Relaxed surfaces of Al2SiMgAs4 (I-4)

Miller indices refer to the conventional cell with roughly a = 5.7 Å, c = 11.4 Å. A slab's termination, or an adsorbate's site, needn't be the most stable one. Unless it was free, the lattice is the bulk crystal's, which may come from another functional.

A (102) slab (12 Al, 24 As, 6 Mg and 6 Si atoms), relaxed in r2SCAN+rVV10 with the first 16 atoms held:
48
Lattice="5.6709 0 0 0 16.0953 0 0 0 24.5328" pbc="T T F"
Mg 0 0.028 11.227
As 4.255 2.15 11.199
Si 0 4.052 11.227
As 4.351 6.02 11.187
Al 0 8.075 11.227
Al 0 12.099 11.227
As 4.156 14.071 11.184
As 4.251 10.06 11.337
Al 2.835 2.054 13.238
As 1.32 4.025 13.196
Mg 2.835 6.077 13.238
As 1.42 8.2 13.211
Si 2.835 10.101 13.238
As 1.515 12.07 13.198
Al 2.835 14.125 13.238
As 1.416 0.015 13.349
As 4.426 10.021 6.841
As 4.077 1.93 6.941
As 3.972 6.332 7.011
As 3.996 14.048 7.161
Mg 5.278 4.11 7.484
Al 5.261 0.015 7.694
Si 5.259 8.077 7.711
Al 5.351 12.099 7.672
Al 2.944 2.039 9.086
Mg 2.947 10.059 9.056
Al 2.844 6.013 9.198
As 1.37 8.034 9.203
As 1.475 12.167 9.234
Si 2.823 14.108 9.214
As 1.541 16.082 9.161
As 1.426 3.998 9.292
As 4.335 2.006 15.248
Al 5.667 8.135 15.241
As 4.212 10.102 15.164
As 4.305 14.223 15.201
Si 0.027 0.057 15.301
Al 0.039 4.022 15.299
As 4.321 6.07 15.368
Mg 0.142 12.135 15.456
Si 2.444 6.14 16.666
Al 2.485 10.138 16.828
Al 2.44 14.124 16.809
Mg 2.464 1.981 16.98
As 1.339 4.292 17.379
As 1.315 8.054 17.362
As 1.007 15.999 17.413
As 1.508 12.099 17.703

A (100) slab (8 Al, 16 As, 4 Mg and 4 Si atoms), relaxed in r2SCAN+rVV10:
32
Lattice="5.6709 0 0 0 11.4203 0 0 0 25.6658" pbc="T T F"
As 4.698 2.117 7.215
As 0.728 3.967 7.264
Al 2.745 3.028 8.525
Si 5.37 5.699 8.676
Mg 3.558 7.653 8.744
Al 5.36 0.563 8.949
As 1.332 7.018 9.926
As 4.228 10.005 9.927
As 1.695 1.326 9.973
As 4.029 4.367 10.105
Mg 0.008 2.851 11.312
Al 0.06 8.566 11.341
Si 2.884 11.336 11.416
Al 2.721 5.767 11.552
As 1.475 9.997 12.706
As 4.159 1.385 12.805
As 4.347 7.095 12.861
As 1.361 4.287 12.96
Al 0.114 0.057 14.114
Al 2.775 2.856 14.325
Si 5.623 5.626 14.25
Mg 2.827 8.561 14.354
As 4.477 10.077 15.561
As 1.503 1.308 15.739
As 4.278 4.295 15.738
As 1.141 7.036 15.693
Al 3.146 6.273 16.717
Mg 4.948 1.943 16.921
Si 3.136 11.409 16.989
Al 0.09 8.739 17.141
As 2.107 9.678 18.401
As 3.808 7.827 18.451

A (110) slab (6 Al, 12 As, 3 Mg and 3 Si atoms), relaxed in r2SCAN+rVV10 with the first 8 atoms held:
24
Lattice="6.9775 0 0 -2.3686 6.5632 0 0 0 24.4826" pbc="T T F"
Al 0 0 11.237
Si 2.304 3.282 11.237
As 2.296 5.651 11.17
As 0.073 2.485 11.305
Mg 3.489 0 13.242
As 3.463 2.55 13.172
Al -1.184 3.282 13.242
As -1.287 5.721 13.313
As -0.006 2.37 6.789
As 2.309 5.865 7.052
Si 6.726 0.278 7.717
Al 1.997 3.469 7.713
Mg -1.101 3.176 9.092
As -1.195 5.762 9.175
Al 1.141 6.537 9.18
As 3.434 2.422 9.335
As 0.015 2.37 15.171
Al 2.347 3.247 15.332
As 2.391 5.743 15.349
Si -2.351 6.556 15.285
Al 3.191 0.338 16.773
Mg 5.512 3.409 16.971
As -1.33 5.958 17.274
As 3.187 2.572 17.501

A (121) slab (10 Al, 20 As, 5 Mg and 5 Si atoms), relaxed in r2SCAN+rVV10 with the first 14 atoms held:
40
Lattice="6.9775 0 0 -0.0641 10.6301 0 0 0 26.2907" pbc="T T F"
Mg 1.12 8.347 11.084
As 2.232 2.225 11.34
Si 0 1.513 11.703
As 1.146 6.012 12.112
Al 5.793 5.308 12.322
As -0.056 9.973 12.66
Al 4.609 9.104 12.941
As 5.896 3.022 13.177
Mg 3.489 2.269 13.56
As 4.536 6.777 13.816
Si 2.304 6.064 14.179
As 3.45 10.564 14.587
Al 1.12 9.86 14.798
As 2.313 3.895 15.136
As 3.203 8.267 7.319
As 2.545 0.036 7.572
As 1.562 4.465 8.019
Al 1.376 6.803 7.99
Al 0.298 10.5 8.587
Mg 6.188 4.005 8.79
As 6.623 8.229 8.812
Si 4.395 7.696 9.342
As 5.835 1.529 9.586
Al 3.464 0.698 9.785
As 4.544 5.443 10.137
Al 2.228 4.549 10.391
As 3.5 9.184 10.863
Al -0.013 2.981 15.393
As 1.157 7.563 15.598
Mg 5.664 7.054 16.166
As 6.838 0.643 16.303
Si 4.485 10.616 16.729
As 5.817 4.61 16.896
Al 3.561 3.683 17.356
Al 2.678 7.376 17.493
As 4.633 8.623 17.982
Si 0.67 4.018 18.229
Mg 1.276 1.428 18.269
As 3.798 1.475 18.361
As 2.4 5.38 18.874

A (110) slab (12 Al, 24 As, 6 Mg and 6 Si atoms), relaxed in r2SCAN+rVV10:
48
Lattice="8.0198 0 0 0 11.4203 0 0 0 26.4847" pbc="T T F"
As 1.939 1.364 6.822
As 6.121 1.504 7.119
Si 0.075 0.44 7.736
Al 3.983 0.478 7.83
As 4.092 4.42 8.893
Mg 2.015 2.952 9.089
Al 5.969 2.983 9.226
As 7.928 4.4 9.163
As 7.973 10.018 9.184
Mg 5.996 8.417 9.396
As 3.991 10.006 9.382
Al 1.941 8.801 9.678
As 5.951 1.345 11.137
Al 4.033 5.443 11.056
As 1.952 6.896 11.091
As 2.079 1.302 11.197
Si 7.994 5.517 11.155
Al 7.987 11.39 11.345
As 6.063 6.891 11.375
Si 4.05 11.384 11.379
Al 2.003 2.739 13.198
As 0.069 4.236 13.163
As 3.933 4.241 13.243
Mg 2.013 8.446 13.199
As 4.087 9.952 13.242
Mg 6.007 2.736 13.285
Al 6.016 8.449 13.287
As 7.951 9.946 13.322
As 1.957 1.181 15.11
Al 0.033 5.68 15.14
Si 3.97 5.674 15.106
As 5.941 7.012 15.288
As 2.068 7.055 15.348
Si 0.025 11.227 15.33
As 6.068 1.186 15.394
Al 3.987 11.153 15.429
Al 6.078 3.09 16.807
Mg 2.024 2.707 17.089
As 4.029 4.296 17.103
As 0.046 4.308 17.301
Al 2.051 8.693 17.259
As 0.092 10.111 17.322
Mg 6.005 8.662 17.396
As 3.928 10.13 17.592
Si 7.944 6.15 18.749
Al 4.036 6.189 18.654
As 1.899 7.214 19.366
As 6.081 7.074 19.662
